Relaxed structures from a DFT study of interstitial H in amorphous In-Ga-Zn oxide (In:Ga:Zn = 3:2:1)

They can include metastable forms and reference structures, such as a clean host or a free molecule. Learned potentials proposed many of the starting structures, and made any amorphous part.

A periodic cell (Ga24HIn36O102Zn12, charge +1), relaxed in r2SCAN:
175
Lattice="12.9878 0 0 0 12.9878 0 0 0 12.9878" pbc="T T T"
O 10.153 11.408 0.095
O 0.767 11.719 0.123
O 9.059 9.067 0.423
Ga 10.356 0.233 0.508
O 0.546 2.279 0.816
O 12.343 9.469 0.774
In 2.793 11.933 0.832
O 3.094 5.867 1.037
Ga 0.431 8.039 1.043
O 5.501 0.571 1.119
Ga 4.288 4.434 1.093
In 7.429 1.423 1.164
O 7.578 3.521 1.449
O 10.581 6.749 1.414
O 5.753 5.475 1.542
O 0.168 6.229 1.508
O 6.587 8.094 1.454
O 11.637 4.003 1.563
In 5.956 10.136 1.605
Ga 12.569 11.174 1.585
In 8.636 7.463 1.71
O 9.672 1.464 1.777
Zn 9.343 10.429 1.794
O 11.757 12.906 1.877
O 3.976 10.753 2.007
O 7.651 11.281 2.121
In 2.065 2.409 2.239
In 11.842 2.085 2.311
O 4.083 3.108 2.443
Ga 11.607 5.614 2.42
O 1.617 8.329 2.403
O 2.788 0.414 2.599
In 1.984 6.308 2.808
O 10.957 10.592 2.8
O 0.897 10.966 2.908
Ga 7.221 4.454 2.995
In 4.835 0.756 3.08
In 5.588 7.119 3.08
O 1.709 4.278 3.181
O 7.67 6.237 3.247
O 6.959 1.238 3.521
O 8.9 8.449 3.549
O 0.529 1.72 3.594
Zn 9.058 1.731 3.644
O 5.38 9.264 3.633
Zn 10.875 12.276 3.739
O 3.856 6.362 3.946
Ga 0.926 9.322 3.904
Ga 3.886 10.498 3.853
O 12.387 8.147 4.013
In 7.434 12.035 4.044
In 1.337 12.727 4.04
O 8.482 3.559 4.109
Zn 3.991 4.313 4.071
O 11.089 5.486 4.198
O 5.355 11.912 4.17
O 10.928 2.458 4.258
In 10.657 9.147 4.335
O 5.932 4.313 4.376
O 9.238 12.956 4.501
O 2.712 9.168 4.646
Ga 10.087 4.041 4.865
Ga 8.245 7.195 4.855
O 12.389 12.614 4.915
Zn 1.201 4.376 5.031
O 1.239 6.354 5.042
O 2.964 11.742 5.015
O 4.626 1.414 5.12
O 6.405 7.557 5.338
In 6.526 2.521 5.407
Zn 12.318 6.755 5.36
Ga 6.131 9.404 5.367
O 7.624 10.436 5.416
In 12.419 1.696 5.578
O 0.392 10.096 5.633
O 2.978 3.722 5.67
O 10.552 10.72 5.684
In 2.946 7.345 5.764
Ga 3.081 1.908 5.945
O 1.506 0.96 5.968
O 8.135 5.688 6.055
O 9.458 8.014 6.097
Zn 4.685 12.266 6.144
O 12.986 3.617 6.265
Ga 12.153 11.344 6.298
Zn 9.239 0.252 6.448
O 8.184 1.913 6.523
In 6.077 5.666 6.51
O 4.932 10.189 6.496
In 2.174 10.525 6.596
O 10.179 3.871 6.733
O 11.07 0.701 6.918
O 4.069 6.073 6.943
In 9.03 9.915 6.944
O 5.717 3.605 7.1
O 11.519 6.327 7.077
Ga 11.841 4.541 7.313
O 2.638 8.678 7.393
O 5.861 0.075 7.477
In 9.421 6.311 7.548
In 3.592 4.181 7.735
O 3.254 1.918 7.802
O 0.163 11.746 7.811
O 8.794 11.909 7.808
Ga 8.788 2.922 7.919
O 3.054 11.969 7.895
In 1.578 0.477 8.08
Zn 4.477 9.532 8.209
O 7.427 9.556 8.386
O 10.651 10.028 8.387
O 0.003 1.794 8.564
Ga 11.318 0.995 8.683
In 5.201 1.663 8.705
O 6.194 6.142 8.692
In 6.789 11.644 8.665
O 8.755 4.606 8.875
O 1.946 4.334 9.023
O 11.969 4.311 9.13
O 7.22 2.37 9.2
Zn 1.891 8.465 9.175
O 9.929 2.092 9.264
O 9.434 7.483 9.277
O 0.251 7.513 9.428
Ga 9.741 11.375 9.416
Ga 0.504 3.319 9.475
In 11.4 8.424 9.468
O 4.599 3.607 9.597
O 5.106 10.818 9.646
In 6.618 4.349 9.698
O 3.951 8.413 9.692
Ga 0.015 11.361 9.677
Ga 8.049 8.601 9.846
O 11.228 12.488 9.782
Ga 5.071 6.981 9.862
O 1.649 10.294 9.854
In 3.251 11.904 10.126
O 1.182 12.846 10.212
In 10.291 4.011 10.323
O 8.104 12.36 10.259
O 4.522 0.617 10.393
O 9.128 9.966 10.707
O 6.538 7.989 10.816
O 12.195 10.078 10.786
In 8.141 1.448 10.89
In 2.942 4.211 10.92
O 3.899 6.092 11.008
O 0.887 2.879 11.212
Zn 0.187 6.774 11.174
H 11.329 0.324 11.328
In 4.876 9.592 11.409
O 11.246 7.564 11.596
O 8.958 3.283 11.665
O 6.44 5.035 11.659
O 11.385 4.943 11.849
Zn 1.281 10.062 11.84
O 1.41 5.475 11.901
O 3.243 10.83 11.998
In 0.79 0.875 12.12
O 11.548 0.867 12.122
O 6.64 2.252 12.201
In 8.152 11.282 12.182
In 4.677 1.487 12.321
In 10.81 9.528 12.314
O 1.423 8.099 12.403
Ga 2.936 6.902 12.471
O 3.804 3.408 12.641
Ga 10.346 6.264 12.617
O 6.282 10.604 12.588
O 8.556 0.353 12.699
O 2.784 0.705 12.745
Ga 7.687 4.146 12.697
In 6.219 6.838 12.736
O 4.441 8.025 12.742
In 0.09 4.191 12.944
O 8.499 6.017 12.928

A periodic cell (Ga24HIn36O102Zn12, charge +1), relaxed in HSE06:
175
Lattice="12.9878 0 0 0 12.9878 0 0 0 12.9878" pbc="T T T"
O 10.093 11.404 0.091
O 0.81 11.706 0.159
Ga 10.344 0.22 0.506
O 9.108 9.009 0.455
O 0.567 2.257 0.814
O 12.346 9.482 0.784
In 2.831 11.955 0.824
O 3.064 5.881 1.028
O 5.509 0.617 1.117
In 7.431 1.456 1.143
Ga 4.266 4.455 1.068
Ga 0.435 8.054 1.068
O 7.565 3.543 1.434
O 10.546 6.667 1.425
O 11.678 3.966 1.536
O 5.722 5.511 1.482
O 0.157 6.262 1.534
O 6.601 8.093 1.458
In 5.975 10.12 1.599
Ga 12.59 11.173 1.606
In 8.637 7.434 1.731
O 9.669 1.454 1.766
Zn 9.34 10.412 1.779
O 11.744 12.884 1.875
O 4.004 10.766 1.99
O 7.648 11.253 2.131
In 11.86 2.056 2.295
In 2.057 2.414 2.254
O 4.048 3.142 2.415
Ga 11.628 5.569 2.399
O 1.609 8.323 2.439
O 2.808 0.424 2.607
In 1.971 6.293 2.807
O 10.937 10.584 2.815
O 0.884 10.962 2.95
Ga 7.259 4.433 3.014
In 4.854 0.746 3.076
In 5.581 7.104 3.052
O 1.674 4.275 3.181
O 7.627 6.231 3.257
O 6.968 1.236 3.521
O 0.534 1.684 3.584
Zn 9.062 1.718 3.635
O 8.912 8.398 3.568
O 5.383 9.256 3.622
Ga 3.903 10.495 3.827
Zn 10.893 12.254 3.773
O 3.86 6.354 3.924
Ga 0.936 9.322 3.939
In 7.454 12.028 4.028
In 1.355 12.72 4.048
O 8.539 3.566 4.085
Zn 4.005 4.308 4.066
O 12.389 8.187 4.085
O 10.954 2.425 4.231
O 11.149 5.444 4.181
O 5.386 11.911 4.152
O 5.947 4.254 4.343
In 10.639 9.145 4.337
O 9.24 12.943 4.506
O 2.742 9.163 4.648
Ga 10.143 4.012 4.841
Ga 8.212 7.196 4.879
O 12.408 12.598 4.944
Zn 1.213 4.374 5.044
O 1.254 6.352 5.047
O 3 11.744 4.987
O 4.632 1.395 5.118
In 6.507 2.515 5.419
Zn 12.328 6.739 5.361
O 6.384 7.567 5.356
Ga 6.128 9.41 5.355
O 7.623 10.438 5.411
In 12.429 1.681 5.569
O 2.985 3.698 5.662
O 0.473 10.109 5.683
O 10.591 10.688 5.708
In 2.955 7.329 5.754
O 1.517 0.95 5.964
Ga 3.091 1.892 5.951
O 8.104 5.71 6.087
O 9.426 8.022 6.117
Zn 4.745 12.281 6.102
O 12.967 3.605 6.249
Ga 12.198 11.308 6.312
Zn 9.238 0.27 6.45
O 8.155 1.921 6.525
O 4.927 10.197 6.487
In 6.069 5.683 6.551
In 2.293 10.496 6.557
O 10.171 3.861 6.706
O 11.044 0.785 6.909
O 4.055 6.042 6.916
In 9.028 9.927 6.945
O 5.701 3.623 7.083
O 11.499 6.299 7.065
Ga 11.822 4.518 7.306
O 2.676 8.655 7.389
O 5.845 0.076 7.502
In 9.421 6.333 7.549
In 3.59 4.165 7.729
O 3.255 1.899 7.801
O 8.794 11.913 7.808
Ga 8.795 2.937 7.898
O 0.088 11.796 7.857
O 3.013 11.945 7.918
In 1.558 0.452 8.069
Zn 4.525 9.539 8.224
O 7.421 9.579 8.389
O 10.619 10.018 8.406
O 0.012 1.775 8.57
Ga 11.313 1 8.676
In 5.183 1.66 8.726
O 6.157 6.139 8.709
In 6.796 11.661 8.671
O 8.755 4.615 8.853
O 1.949 4.301 9.025
O 11.96 4.285 9.117
O 7.198 2.386 9.196
Zn 1.878 8.493 9.15
O 9.92 2.11 9.252
O 9.428 7.497 9.28
O 0.231 7.547 9.44
Ga 9.74 11.382 9.415
Ga 0.497 3.303 9.471
In 11.383 8.443 9.497
O 4.587 3.615 9.585
In 6.603 4.35 9.69
O 3.974 8.435 9.702
O 5.116 10.842 9.654
Ga 0.004 11.371 9.702
Ga 8.05 8.623 9.845
O 11.194 12.515 9.795
Ga 5.07 6.995 9.896
O 1.626 10.295 9.889
In 3.247 11.908 10.126
O 8.083 12.396 10.248
O 1.184 12.84 10.231
In 10.273 4.021 10.301
O 4.508 0.624 10.404
O 9.1 9.995 10.715
O 6.547 7.998 10.815
O 12.146 10.101 10.79
In 8.125 1.479 10.878
In 2.935 4.244 10.911
O 3.863 6.119 11.01
O 0.833 2.855 11.21
Zn 0.188 6.786 11.179
H 11.334 0.318 11.332
In 4.893 9.611 11.405
O 8.93 3.308 11.636
O 6.438 5.06 11.63
O 11.238 7.573 11.613
O 11.343 4.936 11.837
O 1.369 5.449 11.894
Zn 1.317 10.071 11.866
O 3.272 10.849 11.993
O 11.566 0.822 12.143
In 0.803 0.865 12.126
In 8.131 11.335 12.149
O 6.63 2.266 12.192
In 4.671 1.513 12.317
In 10.805 9.535 12.332
O 1.432 8.103 12.43
Ga 2.95 6.935 12.486
O 3.804 3.431 12.607
Ga 10.329 6.268 12.614
O 6.307 10.593 12.591
O 8.549 0.384 12.681
O 2.796 0.709 12.74
Ga 7.673 4.171 12.682
In 6.241 6.853 12.733
O 4.467 8.038 12.725
In 0.061 4.137 12.885
O 8.478 6.03 12.918

A periodic cell (Ga24In36O102Zn12), relaxed in r2SCAN:
174
Lattice="12.9878 0 0 0 12.9878 0 0 0 12.9878" pbc="T T T"
O 10.2 11.432 0.082
O 0.759 11.665 0.125
Ga 10.436 0.298 0.37
O 9.073 9.097 0.439
O 12.332 9.433 0.807
In 2.779 11.924 0.825
O 0.674 2.337 0.852
O 5.522 0.552 1.125
Ga 4.311 4.419 1.102
O 3.108 5.848 1.052
Ga 0.435 8.016 1.062
In 7.468 1.377 1.157
O 10.582 6.719 1.407
O 7.569 3.492 1.456
O 5.77 5.471 1.546
O 6.601 8.099 1.461
O 11.638 3.979 1.55
O 0.185 6.213 1.552
In 5.965 10.144 1.608
Ga 12.572 11.155 1.593
In 8.655 7.48 1.714
O 9.633 1.368 1.777
Zn 9.361 10.502 1.772
O 11.792 12.887 1.909
O 3.983 10.76 2.013
O 7.649 11.296 2.135
In 11.885 2.04 2.225
In 2.113 2.427 2.297
Ga 11.613 5.585 2.413
O 1.637 8.322 2.407
O 4.137 3.094 2.456
O 2.809 0.406 2.591
In 2.006 6.307 2.825
O 10.959 10.592 2.805
O 0.913 10.95 2.909
Ga 7.233 4.438 3.001
In 4.853 0.739 3.089
In 5.608 7.113 3.084
O 7.687 6.222 3.245
O 1.821 4.286 3.267
O 6.959 1.22 3.56
O 0.548 1.716 3.596
Zn 9.079 1.71 3.629
O 8.917 8.426 3.565
O 5.384 9.258 3.635
Zn 10.888 12.313 3.695
Ga 0.937 9.309 3.907
Ga 3.888 10.493 3.862
O 3.878 6.372 3.963
O 12.39 8.13 4.003
In 1.346 12.721 4.03
O 8.497 3.538 4.106
Zn 3.995 4.312 4.087
In 7.441 12.031 4.069
O 10.954 2.434 4.212
O 11.103 5.463 4.194
O 5.356 11.897 4.19
In 10.671 9.151 4.327
O 5.944 4.307 4.39
O 9.254 12.941 4.513
O 2.721 9.16 4.652
Ga 10.115 4.004 4.845
Ga 8.262 7.17 4.859
O 12.397 12.602 4.907
O 2.954 11.728 5.03
O 4.622 1.407 5.127
Zn 1.235 4.397 5.094
O 1.247 6.367 5.073
O 6.421 7.543 5.335
In 6.534 2.5 5.413
Zn 12.314 6.747 5.36
Ga 6.137 9.389 5.368
O 7.635 10.413 5.412
In 12.424 1.683 5.563
O 0.379 10.07 5.617
O 3.005 3.718 5.714
O 10.553 10.701 5.695
In 2.963 7.355 5.78
O 1.512 0.952 5.978
Ga 3.086 1.899 5.967
O 8.14 5.666 6.064
O 9.467 7.982 6.107
Zn 4.668 12.24 6.17
O 0.003 3.601 6.266
Ga 12.154 11.338 6.286
Zn 9.272 0.231 6.456
O 8.194 1.885 6.526
In 6.085 5.65 6.508
O 4.95 10.168 6.508
In 2.129 10.536 6.625
O 10.193 3.833 6.716
O 11.1 0.684 6.934
In 9.034 9.883 6.941
O 4.083 6.076 6.956
O 5.734 3.592 7.109
O 11.522 6.301 7.078
Ga 11.839 4.514 7.316
O 2.627 8.687 7.405
O 5.868 0.056 7.478
In 9.425 6.287 7.56
O 3.263 1.899 7.824
In 3.619 4.177 7.76
O 0.219 11.683 7.781
O 8.8 11.876 7.794
Ga 8.806 2.899 7.912
O 3.078 11.958 7.904
In 1.587 0.458 8.091
Zn 4.457 9.53 8.218
O 7.433 9.527 8.388
O 10.643 9.967 8.384
O 0.013 1.777 8.568
Ga 11.336 0.959 8.721
In 5.21 1.638 8.716
O 6.199 6.115 8.703
In 6.791 11.615 8.661
O 8.78 4.572 8.872
O 1.956 4.338 9.014
O 11.976 4.281 9.131
O 7.226 2.347 9.197
Zn 1.892 8.45 9.194
O 9.929 2.055 9.263
O 9.433 7.445 9.296
O 0.259 7.482 9.442
Ga 9.756 11.345 9.4
Ga 0.526 3.304 9.462
In 11.403 8.391 9.483
O 4.609 3.584 9.612
In 6.638 4.325 9.702
O 3.958 8.389 9.695
O 5.103 10.803 9.654
Ga 0.006 11.352 9.68
O 11.266 12.402 9.71
Ga 8.058 8.579 9.85
Ga 5.072 6.953 9.873
O 1.655 10.281 9.862
In 3.246 11.906 10.163
O 8.111 12.327 10.236
O 1.183 12.828 10.204
In 10.319 3.943 10.342
O 4.562 0.588 10.407
O 9.141 9.94 10.707
O 6.546 7.97 10.819
O 12.216 10.035 10.788
In 8.155 1.424 10.875
In 2.933 4.176 10.936
O 3.88 6.067 10.999
O 0.954 2.882 11.193
Zn 0.186 6.755 11.195
In 4.889 9.572 11.412
O 8.922 3.289 11.644
O 11.239 7.553 11.609
O 6.425 5.024 11.658
O 11.386 4.938 11.841
Zn 1.279 10.039 11.843
O 1.409 5.462 11.924
O 3.253 10.793 12.01
In 0.688 0.865 12.129
O 6.642 2.234 12.207
In 8.18 11.271 12.168
O 11.614 1.216 12.313
In 4.668 1.46 12.338
In 10.83 9.531 12.32
O 1.427 8.079 12.42
Ga 2.939 6.874 12.476
O 8.571 0.337 12.649
Ga 10.329 6.245 12.61
O 6.306 10.585 12.586
O 2.755 0.645 12.661
O 3.829 3.391 12.654
Ga 7.64 4.097 12.698
In 6.25 6.83 12.745
O 4.455 7.992 12.736
In 0.079 4.131 12.91
O 8.482 6.023 12.932

A periodic cell (Ga24HIn36O102Zn12, charge -1), relaxed in r2SCAN:
175
Lattice="12.9878 0 0 0 12.9878 0 0 0 12.9878" pbc="T T T"
O 10.237 11.457 0.095
O 0.681 11.79 0.093
In 0.33 4.531 0.283
O 8.994 9.194 0.416
Ga 10.353 0.305 0.47
O 0.746 2.525 0.745
O 12.313 9.475 0.771
In 2.702 11.908 0.837
O 2.873 5.77 0.933
Ga 0.461 8.08 0.971
O 5.517 0.595 1.146
Ga 4.224 4.462 1.058
In 7.447 1.426 1.152
O 10.568 6.756 1.331
O 7.514 3.549 1.435
O 5.631 5.572 1.442
O 6.58 8.115 1.392
O 0.127 6.3 1.534
Ga 12.51 11.209 1.548
O 11.626 4.064 1.615
In 8.631 7.491 1.605
In 5.954 10.156 1.601
O 9.544 1.406 1.814
Zn 9.346 10.508 1.807
O 11.729 12.942 1.933
O 3.972 10.797 2.018
In 11.894 2.108 2.188
O 7.631 11.306 2.16
In 2.1 2.45 2.302
O 1.602 8.352 2.384
O 4.055 3.216 2.47
Ga 11.528 5.683 2.457
O 2.806 0.43 2.595
In 1.986 6.351 2.821
O 10.956 10.616 2.814
O 0.896 10.983 2.836
Ga 7.335 4.424 3.032
In 5.615 7.115 3.028
In 4.851 0.684 3.107
O 1.517 4.343 3.098
O 7.68 6.231 3.151
O 0.533 1.718 3.535
O 8.94 8.429 3.473
O 6.95 1.219 3.587
O 5.357 9.247 3.614
Zn 9.101 1.706 3.686
Zn 10.867 12.335 3.718
O 3.864 6.369 3.888
Ga 0.881 9.334 3.863
Ga 3.864 10.48 3.861
O 12.36 8.116 3.995
In 1.322 12.729 4.005
O 8.566 3.539 4.118
Zn 4.085 4.358 4.102
In 7.435 12.034 4.101
O 10.983 2.445 4.24
O 11.041 5.53 4.23
O 5.347 11.872 4.223
In 10.656 9.163 4.346
O 6.009 4.306 4.363
O 2.669 9.158 4.63
O 9.239 12.946 4.558
Ga 8.296 7.188 4.776
Ga 10.162 4.012 4.915
O 12.382 12.651 4.896
Zn 1.175 4.403 4.981
O 1.237 6.385 5.044
O 2.922 11.708 5.016
O 4.624 1.424 5.099
O 6.447 7.533 5.268
In 6.542 2.481 5.417
Zn 12.303 6.756 5.397
Ga 6.126 9.369 5.352
O 7.624 10.388 5.409
O 0.306 10.129 5.539
In 12.425 1.707 5.632
O 2.961 3.728 5.593
O 10.515 10.725 5.698
In 2.941 7.372 5.756
O 1.53 0.948 5.9
Ga 3.082 1.919 5.907
O 8.194 5.676 5.929
O 9.487 8.005 6.042
O 12.952 3.683 6.215
Zn 4.621 12.185 6.2
Ga 12.092 11.416 6.289
Zn 9.253 0.256 6.517
O 8.206 1.915 6.544
In 6.154 5.662 6.477
O 4.903 10.103 6.484
In 2.047 10.504 6.594
O 10.261 3.817 6.786
O 4.118 6.076 6.811
O 11.114 0.576 6.972
O 5.694 3.615 7.038
In 9.026 9.861 6.962
O 11.508 6.305 7.116
Ga 11.883 4.535 7.429
O 2.542 8.667 7.401
O 5.834 0.037 7.474
In 9.396 6.234 7.531
In 3.631 4.214 7.662
O 0.236 11.646 7.749
O 3.245 1.911 7.766
O 8.768 11.861 7.805
O 3.084 11.907 7.864
In 1.612 0.408 8.018
Ga 8.797 2.929 7.97
O 0.062 1.799 8.222
Zn 4.367 9.553 8.218
O 7.382 9.543 8.371
O 10.651 9.977 8.398
O 8.486 4.623 8.626
O 6.115 6.183 8.637
In 5.177 1.641 8.704
In 6.763 11.613 8.678
Ga 11.366 1.02 8.757
O 1.972 4.446 8.881
O 7.147 2.326 9.204
O 12.176 4.324 9.247
O 9.361 7.501 9.173
Zn 1.808 8.415 9.217
O 9.838 1.989 9.252
Ga 0.69 3.181 9.28
O 0.188 7.415 9.389
Ga 9.745 11.359 9.395
O 4.61 3.607 9.528
In 11.353 8.362 9.523
In 6.631 4.373 9.626
O 3.869 8.403 9.701
O 5.053 10.8 9.659
Ga 12.957 11.348 9.658
O 11.267 12.407 9.713
Ga 5.027 6.998 9.83
Ga 8.016 8.587 9.825
O 1.62 10.281 9.817
In 3.204 11.912 10.163
O 8.069 12.325 10.25
O 1.146 12.844 10.153
H 12.078 1.903 10.298
O 4.513 0.597 10.397
Zn 12.98 5.845 10.429
O 9.104 9.958 10.687
In 8.106 1.429 10.84
O 6.495 7.995 10.8
O 12.21 10.027 10.798
O 1.344 2.699 10.911
In 2.99 4.135 10.859
O 3.929 6.049 10.991
In 10.966 3.017 11.144
In 4.831 9.584 11.431
O 10.974 7.572 11.521
O 6.476 5.014 11.602
O 9.011 3.245 11.661
O 1.412 5.446 11.717
Zn 1.214 10.023 11.789
O 11.602 4.912 11.893
O 3.182 10.809 12.006
In 0.765 0.983 12.09
O 6.652 2.233 12.202
In 8.166 11.259 12.18
In 4.671 1.462 12.337
In 10.786 9.514 12.309
Ga 2.849 6.879 12.36
O 1.473 8.155 12.417
Ga 10.352 6.172 12.524
O 11.558 1.428 12.581
O 3.874 3.397 12.617
O 6.253 10.632 12.581
O 8.559 0.335 12.652
O 2.772 0.646 12.706
Ga 7.712 4.128 12.655
In 6.144 6.8 12.687
O 4.38 7.986 12.721
O 8.517 5.959 12.91

A periodic cell (Ga24HIn36O102Zn12, charge -1), relaxed in HSE06:
175
Lattice="12.9878 0 0 0 12.9878 0 0 0 12.9878" pbc="T T T"
O 10.176 11.451 0.089
O 0.714 11.784 0.142
In 0.35 4.54 0.259
O 9.028 9.141 0.44
Ga 10.33 0.287 0.482
O 0.796 2.549 0.738
O 12.318 9.48 0.779
In 2.734 11.917 0.83
O 2.854 5.771 0.922
Ga 4.212 4.472 1.04
Ga 0.46 8.079 0.989
In 7.447 1.451 1.075
O 5.533 0.641 1.158
O 10.558 6.707 1.349
O 7.497 3.563 1.416
O 5.603 5.599 1.4
O 6.585 8.107 1.385
O 0.126 6.287 1.522
O 11.655 4.021 1.586
In 8.631 7.463 1.617
In 5.968 10.137 1.592
Ga 12.525 11.199 1.581
O 9.459 1.339 1.803
Zn 9.332 10.495 1.791
O 11.702 12.917 1.947
O 3.989 10.793 2
In 11.943 2.072 2.142
O 7.618 11.28 2.17
In 2.115 2.445 2.313
Ga 11.544 5.628 2.434
O 1.581 8.32 2.416
O 4.039 3.241 2.453
O 2.834 0.429 2.614
In 1.985 6.324 2.82
O 10.933 10.602 2.821
O 0.88 10.967 2.886
Ga 7.356 4.402 3.043
In 5.61 7.107 3.007
In 4.873 0.677 3.116
O 1.512 4.33 3.113
O 7.641 6.222 3.156
O 0.549 1.673 3.505
O 8.935 8.384 3.482
O 5.363 9.239 3.598
O 6.934 1.208 3.662
Zn 9.082 1.694 3.673
Zn 10.877 12.31 3.75
Ga 3.879 10.477 3.841
O 3.869 6.36 3.865
Ga 0.892 9.319 3.894
O 12.356 8.147 4.045
In 1.342 12.719 4.015
O 8.631 3.555 4.075
Zn 4.101 4.353 4.104
In 7.445 12.031 4.089
O 11.009 2.404 4.188
O 11.108 5.484 4.211
O 5.36 11.859 4.206
O 6.025 4.244 4.348
In 10.629 9.149 4.333
O 2.699 9.15 4.625
O 9.24 12.932 4.557
Ga 8.258 7.19 4.793
Ga 10.223 3.974 4.883
O 12.406 12.616 4.922
Zn 1.19 4.4 5.003
O 1.25 6.382 5.048
O 2.941 11.702 5.003
O 4.599 1.382 5.123
O 6.421 7.545 5.276
Ga 6.123 9.38 5.337
In 6.503 2.456 5.446
Zn 12.309 6.746 5.391
O 7.626 10.39 5.399
In 12.42 1.684 5.601
O 2.97 3.711 5.596
O 0.378 10.101 5.595
In 2.948 7.365 5.744
O 10.555 10.686 5.707
O 1.516 0.948 5.909
Ga 3.07 1.911 5.93
O 8.157 5.699 5.953
O 9.457 8.012 6.049
O 12.936 3.651 6.2
Zn 4.654 12.211 6.167
Ga 12.142 11.348 6.288
Zn 9.245 0.278 6.508
O 8.18 1.931 6.543
In 6.143 5.671 6.502
O 4.913 10.122 6.481
In 2.129 10.499 6.584
O 10.256 3.811 6.756
O 4.108 6.059 6.784
O 11.086 0.677 6.949
O 5.669 3.633 7.024
In 9.028 9.87 6.955
O 11.486 6.281 7.092
Ga 11.874 4.518 7.411
O 2.582 8.663 7.393
O 5.814 0.043 7.503
In 9.393 6.246 7.527
In 3.634 4.211 7.661
O 3.229 1.901 7.782
O 0.195 11.674 7.78
O 8.768 11.862 7.785
Ga 8.802 2.949 7.946
O 3.048 11.917 7.879
In 1.576 0.405 8.023
Zn 4.409 9.543 8.221
O 0.049 1.788 8.296
O 7.388 9.558 8.369
O 10.628 9.979 8.412
O 8.469 4.633 8.603
O 6.077 6.173 8.645
Ga 11.328 1.039 8.735
In 5.147 1.633 8.736
In 6.765 11.615 8.661
O 1.986 4.434 8.882
O 9.809 1.998 9.245
O 7.115 2.339 9.194
O 12.205 4.355 9.216
O 9.36 7.51 9.17
Zn 1.799 8.448 9.19
Ga 0.684 3.193 9.301
O 0.167 7.459 9.381
Ga 9.734 11.371 9.383
O 4.604 3.61 9.524
In 11.337 8.388 9.545
In 6.622 4.373 9.618
O 3.883 8.413 9.706
O 5.058 10.812 9.655
Ga 12.935 11.374 9.678
O 11.239 12.44 9.706
Ga 8.021 8.601 9.822
O 1.599 10.294 9.839
Ga 5.028 7.005 9.853
In 3.193 11.902 10.146
O 8.051 12.338 10.215
O 1.138 12.846 10.187
O 4.467 0.598 10.411
H 12.057 1.981 10.362
Zn 0.013 5.857 10.382
O 9.088 9.976 10.691
In 8.107 1.452 10.796
O 6.501 8.001 10.793
O 12.18 10.06 10.812
O 1.354 2.715 10.924
In 2.995 4.15 10.851
O 3.927 6.057 11.005
In 10.961 3.012 11.252
In 4.838 9.603 11.423
O 10.968 7.593 11.529
O 6.502 5.038 11.583
O 9.004 3.244 11.679
O 1.408 5.458 11.696
Zn 1.219 10.037 11.806
O 11.598 4.92 11.903
O 3.202 10.832 11.996
In 0.808 1.006 12.097
In 8.152 11.299 12.134
O 6.639 2.216 12.161
In 4.667 1.476 12.334
In 10.78 9.523 12.328
Ga 2.853 6.895 12.365
O 1.483 8.169 12.446
Ga 10.362 6.19 12.528
O 8.576 0.358 12.582
O 3.89 3.412 12.593
O 6.276 10.622 12.578
O 2.785 0.667 12.747
O 11.579 1.432 12.678
Ga 7.729 4.174 12.654
In 6.14 6.815 12.676
O 4.39 8.003 12.697
O 8.528 5.97 12.906
